Relaxed structures: Pnma TlAgTe(100) on P3221 SiO2(10-10)

2 cells of TlAgTe(100) on 3 of SiO2(10-10), with [010] along [1-210]; the film is strained by +3.1% and +0.0% in the plane and −2.0% along its normal. The learned potential PET-MAD placed the film on the substrate, for up to three pairs of terminations. DFT then relaxed up to 6 Å on each side of the interface, with the rest of the substrate held and the rest of the film rigid, and the same atoms of each slab alone.

The interface (24 Ag, 90 O, 45 Si, 24 Te and 24 Tl atoms), relaxed in r2SCAN+rVV10:
207
Lattice="4.874 0 0 0 16.1483 0 0 0 61.44" pbc="T T F"
O 4.473 4.505 6.934
O 4.473 9.888 6.934
O 4.473 15.271 6.934
Si 4.843 3.753 8.185
Si 4.843 9.136 8.185
Si 4.843 14.519 8.185
O 4.135 2.419 8.727
O 4.135 7.802 8.727
O 4.135 13.184 8.727
O 1.075 4.196 9.281
O 1.075 9.578 9.281
O 1.075 14.961 9.281
O 2.128 1.178 9.871
O 2.128 6.56 9.871
O 2.128 11.943 9.871
Si 3.595 1.794 10.117
Si 3.595 7.177 10.117
Si 3.595 12.559 10.117
Si 1.16 5.38 10.393
Si 1.16 10.763 10.393
Si 1.16 16.146 10.393
O 4.555 0.599 10.623
O 4.555 5.982 10.623
O 4.555 11.364 10.623
O 3.562 2.972 11.219
O 3.562 8.355 11.219
O 3.562 13.738 11.219
O 1.696 4.76 11.776
O 1.696 10.143 11.776
O 1.696 15.526 11.776
Si 2.619 3.579 12.379
Si 2.619 8.961 12.379
Si 2.619 14.344 12.379
O 1.676 2.396 12.944
O 1.676 7.778 12.944
O 1.676 13.161 12.944
O 3.544 4.193 13.544
O 3.544 9.575 13.544
O 3.544 14.958 13.544
O 4.529 1.19 14.113
O 4.529 6.573 14.113
O 4.529 11.956 14.113
Si 1.132 1.794 14.338
Si 1.132 7.177 14.338
Si 1.132 12.56 14.338
Si 3.569 0 14.639
Si 3.569 5.383 14.639
Si 3.569 10.765 14.639
O 2.092 0.604 14.864
O 2.092 5.987 14.864
O 2.092 11.37 14.864
O 1.107 2.984 15.433
O 1.107 8.367 15.433
O 1.107 13.75 15.433
O 4.112 4.779 16.031
O 4.112 10.161 16.031
O 4.112 15.544 16.031
Si 0.173 3.588 16.599
Si 0.173 8.971 16.599
Si 0.173 14.354 16.599
O 4.112 2.398 17.167
O 4.112 7.781 17.167
O 4.112 13.164 17.167
O 1.107 4.193 17.765
O 1.107 9.575 17.765
O 1.107 14.958 17.765
O 2.092 1.19 18.334
O 2.092 6.573 18.334
O 2.092 11.956 18.334
Si 3.569 1.794 18.559
Si 3.569 7.177 18.559
Si 3.569 12.56 18.559
Si 1.132 0 18.86
Si 1.132 5.383 18.86
Si 1.132 10.765 18.86
O 4.529 0.604 19.085
O 4.529 5.987 19.085
O 4.529 11.37 19.085
O 3.544 2.984 19.654
O 3.544 8.367 19.654
O 3.544 13.75 19.654
O 1.675 4.779 20.252
O 1.675 10.161 20.252
O 1.675 15.544 20.252
Si 2.61 3.588 20.82
Si 2.61 8.971 20.82
Si 2.61 14.354 20.82
O 1.675 2.398 21.388
O 1.675 7.781 21.388
O 1.675 13.164 21.388
O 3.544 4.193 21.986
O 3.544 9.575 21.986
O 3.544 14.958 21.986
O 4.529 1.19 22.555
O 4.529 6.573 22.555
O 4.529 11.956 22.555
Si 1.132 1.794 22.78
Si 1.132 7.177 22.78
Si 1.132 12.56 22.78
Si 3.559 0.011 23.063
Si 3.598 5.344 23.125
Si 3.556 10.781 23.057
O 2.076 0.587 23.291
O 2.128 6.01 23.336
O 2.08 11.373 23.31
O 1.056 13.766 23.8
O 1.202 3.01 23.861
O 1.057 8.362 23.93
O 4.141 4.627 24.493
O 4.075 10.215 24.459
O 4.129 15.599 24.454
Si 0.219 14.436 24.978
Si 0.36 3.571 25.131
Si 0.108 9.033 25.067
O 4.009 7.903 25.657
O 4.143 13.349 25.713
O 4.746 2.228 25.893
O 1.417 14.992 25.861
O 1.252 4.397 26.228
O 0.864 9.809 26.302
O 1.939 6.868 26.836
O 2.015 12.081 26.768
O 3.209 0.543 26.954
Si 3.481 7.354 27.092
Si 3.357 12.943 27.062
Si 2.065 15.614 27.178
Si 4.501 1.451 27.324
Si 1.046 5.598 27.294
Si 0.912 11.046 27.338
O 4.355 5.991 27.366
O 0.804 0.32 27.786
O 4.414 11.855 27.762
O 2.853 14.295 27.844
O 3.621 8.396 28.294
O 4.298 2.459 28.513
Tl 2.096 9.856 29.364
Tl 1.867 1.956 29.645
Te 1.665 5.359 29.776
Ag 0.138 7.567 30.118
Ag 4.244 3.919 30.437
Te 1.555 13.535 30.895
Ag 4.004 12.258 30.985
Te 3.807 9.501 31.601
Te 4.128 1.573 32.054
Ag 1.649 16.079 32.075
Tl 3.955 6.278 33.357
Tl 3.986 14.298 33.417
Tl 1.588 3.381 33.487
Tl 1.477 11.347 33.505
Ag 3.949 1.342 34.867
Ag 3.949 9.416 34.867
Te 1.513 7.923 35.087
Te 1.513 15.997 35.087
Te 3.948 3.885 36.103
Te 3.948 11.959 36.103
Ag 1.511 5.378 36.32
Ag 1.511 13.453 36.32
Tl 3.949 7.323 37.647
Tl 3.949 15.398 37.647
Tl 1.516 2.149 37.818
Tl 1.516 10.223 37.818
Ag 3.951 4.085 39.145
Ag 3.951 12.159 39.145
Te 1.514 5.578 39.359
Te 1.514 13.652 39.359
Te 3.951 1.541 40.381
Te 3.951 9.615 40.381
Ag 1.513 0.046 40.595
Ag 1.513 8.12 40.595
Tl 3.951 6.177 41.928
Tl 3.951 14.251 41.928
Tl 1.509 3.28 42.087
Tl 1.509 11.354 42.087
Ag 3.949 1.342 43.415
Ag 3.949 9.416 43.415
Te 1.513 7.923 43.635
Te 1.513 15.997 43.635
Te 3.948 3.885 44.651
Te 3.948 11.959 44.651
Ag 1.511 5.378 44.868
Ag 1.511 13.453 44.868
Tl 3.949 7.323 46.195
Tl 3.949 15.398 46.195
Tl 1.516 2.149 46.366
Tl 1.516 10.223 46.366
Ag 3.951 4.085 47.693
Ag 3.951 12.159 47.693
Te 1.514 5.578 47.907
Te 1.514 13.652 47.907
Te 3.951 1.541 48.929
Te 3.951 9.615 48.929
Ag 1.513 0.046 49.143
Ag 1.513 8.12 49.143
Tl 3.953 6.209 50.453
Tl 3.953 14.283 50.453
Tl 1.514 3.255 50.568
Tl 1.514 11.329 50.568
Ag 3.948 1.551 51.945
Ag 3.948 9.625 51.945
Te 1.512 8.046 52.23
Te 1.512 16.12 52.23
Ag 1.512 5.267 52.868
Ag 1.512 13.341 52.868
Te 3.95 4.013 53.321
Te 3.95 12.087 53.321
Tl 3.954 7.259 54.437
Tl 3.954 15.333 54.437

The strained slab of Pnma TlAgTe(100) alone (24 Ag, 24 Te and 24 Tl atoms), relaxed in r2SCAN+rVV10:
72
Lattice="4.874 0 0 0 16.1483 0 0 0 38.4" pbc="T T F"
Tl 1.469 2.155 6.856
Tl 1.47 10.227 6.858
Te 1.465 5.327 7.92
Te 1.465 13.401 7.921
Ag 3.902 4.024 8.323
Ag 3.902 12.099 8.325
Te 3.905 1.277 8.989
Te 3.905 9.351 8.99
Ag 1.469 7.81 9.26
Ag 1.468 15.886 9.257
Tl 3.905 6.082 10.624
Tl 3.905 14.157 10.624
Tl 1.467 3.152 10.755
Tl 1.467 11.226 10.755
Ag 3.903 1.251 12.062
Ag 3.903 9.325 12.062
Te 1.467 7.831 12.282
Te 1.467 15.905 12.282
Te 3.902 3.794 13.298
Te 3.902 11.868 13.298
Ag 1.466 5.287 13.515
Ag 1.466 13.361 13.515
Tl 3.903 7.232 14.842
Tl 3.903 15.306 14.842
Tl 1.471 2.058 15.013
Tl 1.471 10.132 15.013
Ag 3.905 3.993 16.34
Ag 3.905 12.068 16.34
Te 1.468 5.486 16.554
Te 1.468 13.561 16.554
Te 3.905 1.45 17.576
Te 3.905 9.524 17.576
Ag 1.468 8.029 17.79
Ag 1.468 16.103 17.79
Tl 3.905 6.086 19.122
Tl 3.905 14.16 19.122
Tl 1.464 3.189 19.282
Tl 1.464 11.263 19.282
Ag 3.903 1.251 20.61
Ag 3.903 9.325 20.61
Te 1.467 7.831 20.83
Te 1.467 15.905 20.83
Te 3.902 3.794 21.846
Te 3.902 11.868 21.846
Ag 1.466 5.287 22.063
Ag 1.466 13.361 22.063
Tl 3.903 7.232 23.39
Tl 3.903 15.306 23.39
Tl 1.471 2.058 23.561
Tl 1.471 10.132 23.561
Ag 3.905 3.993 24.888
Ag 3.905 12.068 24.888
Te 1.468 5.486 25.102
Te 1.468 13.561 25.102
Te 3.905 1.45 26.124
Te 3.905 9.524 26.124
Ag 1.468 8.029 26.338
Ag 1.468 16.103 26.338
Tl 3.907 6.118 27.648
Tl 3.907 14.192 27.648
Tl 1.469 3.164 27.763
Tl 1.469 11.238 27.763
Ag 3.902 1.46 29.14
Ag 3.902 9.534 29.14
Te 1.467 7.955 29.425
Te 1.467 16.029 29.425
Ag 1.466 5.176 30.063
Ag 1.466 13.25 30.063
Te 3.905 3.921 30.516
Te 3.905 11.995 30.516
Tl 3.908 7.168 31.631
Tl 3.908 15.242 31.631

The interface (24 Ag, 90 O, 45 Si, 24 Te and 24 Tl atoms), relaxed in r2SCAN+rVV10:
207
Lattice="4.874 0 0 0 16.1483 0 0 0 61.44" pbc="T T F"
O 4.473 4.505 6.86
O 4.473 9.888 6.86
O 4.473 15.271 6.86
Si 4.843 3.753 8.112
Si 4.843 9.136 8.112
Si 4.843 14.519 8.112
O 4.135 2.419 8.654
O 4.135 7.802 8.654
O 4.135 13.184 8.654
O 1.075 4.196 9.207
O 1.075 9.578 9.207
O 1.075 14.961 9.207
O 2.128 1.178 9.798
O 2.128 6.56 9.798
O 2.128 11.943 9.798
Si 3.595 1.794 10.043
Si 3.595 7.177 10.043
Si 3.595 12.559 10.043
Si 1.16 5.38 10.319
Si 1.16 10.763 10.319
Si 1.16 16.146 10.319
O 4.555 0.599 10.55
O 4.555 5.982 10.55
O 4.555 11.364 10.55
O 3.562 2.972 11.146
O 3.562 8.355 11.146
O 3.562 13.738 11.146
O 1.696 4.76 11.703
O 1.696 10.143 11.703
O 1.696 15.526 11.703
Si 2.619 3.579 12.306
Si 2.619 8.961 12.306
Si 2.619 14.344 12.306
O 1.676 2.396 12.87
O 1.676 7.778 12.87
O 1.676 13.161 12.87
O 3.544 4.193 13.471
O 3.544 9.575 13.471
O 3.544 14.958 13.471
O 4.529 1.19 14.039
O 4.529 6.573 14.039
O 4.529 11.956 14.039
Si 1.132 1.794 14.265
Si 1.132 7.177 14.265
Si 1.132 12.56 14.265
Si 3.569 0 14.565
Si 3.569 5.383 14.565
Si 3.569 10.765 14.565
O 2.092 0.604 14.791
O 2.092 5.987 14.791
O 2.092 11.37 14.791
O 1.107 2.984 15.359
O 1.107 8.367 15.359
O 1.107 13.75 15.359
O 4.112 4.779 15.957
O 4.112 10.161 15.957
O 4.112 15.544 15.957
Si 0.173 3.588 16.526
Si 0.173 8.971 16.526
Si 0.173 14.354 16.526
O 4.112 2.398 17.094
O 4.112 7.781 17.094
O 4.112 13.164 17.094
O 1.107 4.193 17.692
O 1.107 9.575 17.692
O 1.107 14.958 17.692
O 2.092 1.19 18.26
O 2.092 6.573 18.26
O 2.092 11.956 18.26
Si 3.569 1.794 18.486
Si 3.569 7.177 18.486
Si 3.569 12.56 18.486
Si 1.132 0 18.786
Si 1.132 5.383 18.786
Si 1.132 10.765 18.786
O 4.529 0.604 19.012
O 4.529 5.987 19.012
O 4.529 11.37 19.012
O 3.544 2.984 19.58
O 3.544 8.367 19.58
O 3.544 13.75 19.58
O 1.675 4.779 20.178
O 1.675 10.161 20.178
O 1.675 15.544 20.178
Si 2.61 3.588 20.747
Si 2.61 8.971 20.747
Si 2.61 14.354 20.747
O 1.675 2.398 21.315
O 1.675 7.781 21.315
O 1.675 13.164 21.315
O 3.544 4.193 21.913
O 3.544 9.575 21.913
O 3.544 14.958 21.913
O 4.529 1.19 22.481
O 4.529 6.573 22.481
O 4.529 11.956 22.481
Si 1.132 1.794 22.707
Si 1.132 7.177 22.707
Si 1.132 12.56 22.707
Si 3.567 0.009 22.994
Si 3.59 5.349 23.041
Si 3.554 10.767 22.994
O 2.084 0.592 23.229
O 2.079 11.366 23.224
O 2.125 6.012 23.253
O 1.204 3.045 23.727
O 1.105 13.74 23.785
O 1.056 8.356 23.858
O 4.112 4.63 24.408
O 3.996 10.111 24.388
O 4.184 15.615 24.365
Si 0.31 14.508 24.949
Si 0.394 3.627 24.993
Si 0.129 9.019 25.02
O 4.22 13.456 25.717
O 4.856 2.321 25.842
O 4.226 7.834 25.783
O 1.462 15.165 25.842
O 1.363 4.554 25.91
O 0.916 9.926 26.13
O 2.026 12.205 26.68
O 3.476 0.529 26.943
Si 3.388 13.027 27.026
O 2.289 6.707 27.136
Si 0.936 11.129 27.205
Si 2.196 15.749 27.16
Si 4.671 1.57 27.305
Si 1.326 5.432 27.259
Si 3.8 7.314 27.277
O 4.717 5.976 27.588
O 4.415 11.873 27.674
O 1.073 0.605 27.793
O 2.865 14.359 27.831
O 4.413 2.684 28.401
O 3.841 8.469 28.372
Tl 2.336 3.673 28.965
Tl 2.195 9.931 29.125
Te 0.619 14.204 30.716
Ag 3.116 7.428 30.769
Te 0.674 6.132 30.947
Ag 3.064 15.538 30.853
Te 2.79 2.174 31.343
Te 3.226 10.168 31.71
Ag 0.328 3.506 32.007
Ag 0.769 11.768 32.027
Tl 0.546 0.295 33.256
Tl 2.951 5.327 33.324
Tl 3.083 13.505 33.261
Tl 0.621 8.26 33.481
Ag 2.999 2.062 34.774
Ag 2.999 10.136 34.774
Te 0.562 3.556 34.994
Te 0.562 11.63 34.994
Te 2.998 7.594 36.01
Te 2.998 15.668 36.01
Ag 0.561 6.1 36.227
Ag 0.561 14.174 36.227
Tl 2.999 4.155 37.554
Tl 2.999 12.229 37.554
Tl 0.566 1.255 37.725
Tl 0.566 9.329 37.725
Ag 3.001 7.394 39.052
Ag 3.001 15.468 39.052
Te 0.564 5.901 39.266
Te 0.564 13.975 39.266
Te 3.001 1.864 40.288
Te 3.001 9.938 40.288
Ag 0.563 3.359 40.502
Ag 0.563 11.433 40.502
Tl 3.001 5.302 41.834
Tl 3.001 13.376 41.834
Tl 0.559 0.124 41.994
Tl 0.559 8.199 41.994
Ag 2.999 2.062 43.322
Ag 2.999 10.136 43.322
Te 0.562 3.556 43.542
Te 0.562 11.63 43.542
Te 2.998 7.594 44.558
Te 2.998 15.668 44.558
Ag 0.561 6.1 44.775
Ag 0.561 14.174 44.775
Tl 2.999 4.155 46.102
Tl 2.999 12.229 46.102
Tl 0.566 1.255 46.273
Tl 0.566 9.329 46.273
Ag 3.001 7.394 47.6
Ag 3.001 15.468 47.6
Te 0.564 5.901 47.813
Te 0.564 13.975 47.813
Te 3.001 1.864 48.836
Te 3.001 9.938 48.836
Ag 0.563 3.359 49.05
Ag 0.563 11.433 49.05
Tl 0.565 0.161 50.41
Tl 3.002 5.256 50.421
Tl 0.565 8.235 50.41
Tl 3.002 13.33 50.421
Ag 2.998 2.04 51.894
Ag 2.998 10.114 51.894
Te 0.562 3.536 52.118
Te 0.562 11.611 52.118
Ag 0.566 6.211 52.877
Ag 0.566 14.285 52.877
Te 3.002 7.602 53.21
Te 3.002 15.676 53.21
Tl 0.566 1.403 54.556
Tl 0.566 9.478 54.556

The strained slab of Pnma TlAgTe(100) alone (24 Ag, 24 Te and 24 Tl atoms), relaxed in r2SCAN+rVV10:
72
Lattice="4.874 0 0 0 16.1483 0 0 0 38.4" pbc="T T F"
Tl 3.016 3.983 6.555
Tl 3.016 12.061 6.558
Te 0.576 5.839 7.908
Te 0.575 13.913 7.908
Ag 3.015 7.227 8.248
Ag 3.013 15.302 8.249
Te 3.008 1.83 8.998
Te 3.004 9.903 8.998
Ag 0.572 3.327 9.22
Ag 0.567 11.402 9.223
Tl 0.572 0.102 10.694
Tl 3.015 5.199 10.702
Tl 0.572 8.177 10.693
Tl 3.015 13.273 10.699
Ag 3.01 2.003 12.063
Ag 3.01 10.077 12.063
Te 0.574 3.497 12.282
Te 0.574 11.571 12.282
Te 3.009 7.534 13.299
Te 3.009 15.609 13.299
Ag 0.572 6.041 13.516
Ag 0.572 14.115 13.516
Tl 3.01 4.096 14.842
Tl 3.01 12.17 14.842
Tl 0.577 1.196 15.013
Tl 0.577 9.27 15.013
Ag 3.012 7.335 16.34
Ag 3.012 15.409 16.34
Te 0.575 5.842 16.554
Te 0.575 13.916 16.554
Te 3.012 1.804 17.576
Te 3.012 9.879 17.576
Ag 0.574 3.299 17.79
Ag 0.574 11.373 17.79
Tl 3.011 5.242 19.123
Tl 3.011 13.317 19.123
Tl 0.57 0.065 19.283
Tl 0.57 8.139 19.283
Ag 3.01 2.003 20.611
Ag 3.01 10.077 20.611
Te 0.574 3.497 20.83
Te 0.574 11.571 20.83
Te 3.009 7.534 21.847
Te 3.009 15.609 21.847
Ag 0.572 6.041 22.064
Ag 0.572 14.115 22.064
Tl 3.01 4.096 23.39
Tl 3.01 12.17 23.39
Tl 0.577 1.196 23.561
Tl 0.577 9.27 23.561
Ag 3.012 7.335 24.888
Ag 3.012 15.409 24.888
Te 0.575 5.842 25.102
Te 0.575 13.916 25.102
Te 3.012 1.804 26.124
Te 3.012 9.879 26.124
Ag 0.574 3.299 26.338
Ag 0.574 11.373 26.338
Tl 0.576 0.101 27.699
Tl 3.013 5.197 27.71
Tl 0.576 8.175 27.699
Tl 3.013 13.271 27.71
Ag 3.009 1.981 29.183
Ag 3.009 10.055 29.183
Te 0.573 3.477 29.406
Te 0.573 11.551 29.406
Ag 0.577 6.152 30.166
Ag 0.577 14.226 30.166
Te 3.013 7.543 30.498
Te 3.013 15.617 30.498
Tl 0.577 1.344 31.845
Tl 0.577 9.418 31.845

The interface (24 Ag, 90 O, 45 Si, 24 Te and 24 Tl atoms), relaxed in r2SCAN+rVV10:
207
Lattice="4.874 0 0 0 16.1483 0 0 0 60.48" pbc="T T F"
O 0.984 3.945 7.102
O 0.984 9.328 7.102
O 0.984 14.711 7.102
O 2.753 0.761 7.341
O 2.753 6.143 7.341
O 2.753 11.526 7.341
Si 1.468 5.165 7.891
Si 1.468 10.547 7.891
Si 1.468 15.93 7.891
Si 3.839 1.584 8.109
Si 3.839 6.967 8.109
Si 3.839 12.349 8.109
O 0.406 1.032 8.198
O 0.406 6.415 8.198
O 0.406 11.797 8.198
O 3.558 2.802 9.054
O 3.558 8.185 9.054
O 3.558 13.568 9.054
O 1.97 4.863 9.456
O 1.97 10.246 9.456
O 1.97 15.629 9.456
Si 2.636 3.586 10.151
Si 2.636 8.969 10.151
Si 2.636 14.352 10.151
O 1.626 2.469 10.726
O 1.626 7.852 10.726
O 1.626 13.235 10.726
O 3.572 4.16 11.337
O 3.572 9.543 11.337
O 3.572 14.926 11.337
O 4.532 1.18 11.861
O 4.532 6.563 11.861
O 4.532 11.946 11.861
Si 1.129 1.802 12.105
Si 1.129 7.185 12.105
Si 1.129 12.568 12.105
Si 3.569 0 12.406
Si 3.569 5.383 12.406
Si 3.569 10.765 12.406
O 2.092 0.604 12.632
O 2.092 5.987 12.632
O 2.092 11.37 12.632
O 1.107 2.984 13.2
O 1.107 8.367 13.2
O 1.107 13.75 13.2
O 4.112 4.779 13.799
O 4.112 10.161 13.799
O 4.112 15.544 13.799
Si 0.173 3.588 14.367
Si 0.173 8.971 14.367
Si 0.173 14.354 14.367
O 4.112 2.398 14.935
O 4.112 7.781 14.935
O 4.112 13.164 14.935
O 1.107 4.193 15.533
O 1.107 9.575 15.533
O 1.107 14.958 15.533
O 2.092 1.19 16.101
O 2.092 6.573 16.101
O 2.092 11.956 16.101
Si 3.569 1.794 16.327
Si 3.569 7.177 16.327
Si 3.569 12.56 16.327
Si 1.132 0 16.627
Si 1.132 5.383 16.627
Si 1.132 10.765 16.627
O 4.529 0.604 16.853
O 4.529 5.987 16.853
O 4.529 11.37 16.853
O 3.544 2.984 17.422
O 3.544 8.367 17.422
O 3.544 13.75 17.422
O 1.675 4.779 18.02
O 1.675 10.161 18.02
O 1.675 15.544 18.02
Si 2.61 3.588 18.588
Si 2.61 8.971 18.588
Si 2.61 14.354 18.588
O 1.675 2.398 19.156
O 1.675 7.781 19.156
O 1.675 13.164 19.156
O 3.544 4.193 19.754
O 3.544 9.575 19.754
O 3.544 14.958 19.754
O 4.529 1.19 20.322
O 4.529 6.573 20.322
O 4.529 11.956 20.322
Si 1.132 1.794 20.548
Si 1.132 7.177 20.548
Si 1.132 12.56 20.548
Si 3.569 0 20.848
Si 3.569 5.383 20.848
Si 3.569 10.765 20.848
O 2.092 0.604 21.074
O 2.092 5.987 21.074
O 2.092 11.37 21.074
O 1.107 2.984 21.643
O 1.107 8.367 21.643
O 1.107 13.75 21.643
O 4.138 4.802 22.24
O 4.098 10.146 22.24
O 4.124 15.56 22.243
Si 0.214 3.634 22.827
Si 0.193 8.987 22.819
Si 0.158 14.34 22.79
O 4.137 2.48 23.438
O 4.067 13.175 23.351
O 4.184 7.802 23.478
O 1.163 9.655 23.922
O 1.134 14.872 23.948
O 1.139 4.248 23.999
O 2.122 1.105 24.355
O 2.065 12.063 24.597
Si 3.555 1.743 24.736
O 2.275 6.487 24.737
Si 3.57 12.604 24.774
Si 3.691 7.231 24.908
Si 1.135 10.815 25.043
Si 1.167 16.114 24.964
O 4.544 0.531 25.166
Si 1.244 5.338 25.201
O 4.516 11.39 25.258
O 4.705 6.085 25.452
O 3.616 8.481 25.946
O 3.64 13.807 25.871
O 3.355 2.744 25.981
O 1.678 10.22 26.428
O 1.701 15.518 26.38
O 1.633 4.563 26.577
Si 2.166 3.081 27.062
Si 2.537 9.002 27.094
Si 2.775 14.498 27.054
O 1.104 1.952 27.296
O 1.724 7.816 27.695
Tl 4.556 0.25 28.111
Tl 4.478 6.745 28.314
O 2.286 13.665 28.258
Ag 1.177 11.767 28.759
Te 3.684 10.396 28.999
Te 3.373 3.291 29.344
Ag 0.957 4.556 29.998
Te 0.994 15.6 30.75
Ag 3.403 0.895 30.961
Te 1.409 7.098 31.033
Ag 3.852 8.589 31.111
Tl 1.288 10.611 31.887
Tl 3.524 13.688 32.233
Tl 1.031 2.602 32.308
Tl 3.626 5.317 32.468
Ag 1.002 7.656 33.785
Ag 1.002 15.73 33.785
Te 3.44 1.075 34.004
Te 3.44 9.149 34.004
Te 1.002 5.113 35.021
Te 1.002 13.187 35.021
Ag 3.439 3.619 35.237
Ag 3.439 11.693 35.237
Tl 1.003 1.674 36.564
Tl 1.003 9.748 36.564
Tl 3.444 6.849 36.735
Tl 3.444 14.923 36.735
Ag 1.005 4.913 38.062
Ag 1.005 12.987 38.062
Te 3.441 3.42 38.276
Te 3.441 11.494 38.276
Te 1.004 7.457 39.298
Te 1.004 15.531 39.298
Ag 3.441 0.878 39.512
Ag 3.441 8.952 39.512
Tl 1.004 2.821 40.845
Tl 1.004 10.895 40.845
Tl 3.437 5.718 41.005
Tl 3.437 13.792 41.005
Ag 1.002 7.656 42.332
Ag 1.002 15.73 42.332
Te 3.44 1.075 42.552
Te 3.44 9.149 42.552
Te 1.002 5.113 43.569
Te 1.002 13.187 43.569
Ag 3.439 3.619 43.785
Ag 3.439 11.693 43.785
Tl 1.003 1.674 45.112
Tl 1.003 9.748 45.112
Tl 3.444 6.849 45.283
Tl 3.444 14.923 45.283
Ag 1.005 4.913 46.61
Ag 1.005 12.987 46.61
Te 3.441 3.42 46.824
Te 3.441 11.494 46.824
Te 1.004 7.457 47.846
Te 1.004 15.531 47.846
Ag 3.441 0.878 48.06
Ag 3.441 8.952 48.06
Tl 1.006 2.789 49.37
Tl 1.006 10.863 49.37
Tl 3.442 5.743 49.485
Tl 3.442 13.817 49.485
Ag 1.002 7.447 50.862
Ag 1.002 15.521 50.862
Te 3.44 0.952 51.147
Te 3.44 9.026 51.147
Ag 3.44 3.73 51.785
Ag 3.44 11.804 51.785
Te 1.004 4.985 52.239
Te 1.004 13.059 52.239
Tl 1.007 1.739 53.354
Tl 1.007 9.813 53.354
